Crystal record: Au2PdZn (P4/mmm)

This crystal was built from Au2AgZn (P4/mmm; itself a constructed crystal) by replacing Ag by Pd.

How was it computed?
Structure relaxed by r2SCAN in our DFT code. Also run on that structure: PBEsol+SOC (GPAW). Relaxed separately: the hybrid HSE06 (our DFT code) and PBEsol (our DFT code).

Computing times, on virtual CPUs of a shared AMD EPYC server
Method | k-points | One run
r2SCAN (our DFT code) | 13×13×6 | 51 s on 1 CPU
r2SCAN (GPAW) | 13×13×6 | not given
PBEsol (our DFT code) | 13×13×6 | 34 s on 1 CPU
PBEsol+SOC (GPAW) | 13×13×6 | not given
LAK (VASP) | 13×13×6 | not given
HSE06 (our DFT code) | 11×11×5 | 56 s on 4 CPUs
One run is the wall time to compute the 4-atom cell from scratch, at fixed geometry with those k-points, plus any analysis of its bands, orbitals and charges, which differs between methods.

The Fermi velocity is from interpolated bands, which at times puts it 10 to 20% too low. HSE06 tends to make a metal's bands too wide and its moments too large, so a GGA is often nearer to measurement. The density of states is a broadened average over interpolated bands, and can be 20% or more from the value at the Fermi level itself.

Where are the atoms?
Tetragonal, P4/mmm (No. 123), with a = 3.010 Å, c = 6.980 Å
Zn 1b (0, 0, 1/2)
Pd 1a (0, 0, 0)
Au 2h (1/2, 1/2, 0.264)

What does the calculation predict?
Property | r2SCAN | HSE06 | PBEsol | PBEsol+SOC
Formation energy (eV/atom) | −0.214 | −0.254 | −0.204 | n/a
Volume per atom (Å³) | 15.81 | 15.95 | 15.43 | n/a
Bulk modulus (GPa) | n/a | 142 | 168 | n/a
Density of states at E_F (states/eV per atom) | 0.30 | 0.25 | 0.32 | 0.33
Shear modulus (GPa) | n/a | 26 | 35 | n/a
Debye temperature from elasticity (K) | n/a | 177 | 205 | n/a
Highest phonon at Γ (cm⁻¹) | 177 | 175 | 189 | n/a
Mean Fermi velocity (10⁵ m/s) | 9.0 | 10.6 | 8.4 | 8.0

It has no band gap in r2SCAN. It has none in HSE06 either.

What is known of its stability?
At 0 K, r2SCAN finds no imaginary vibration at the zone centre.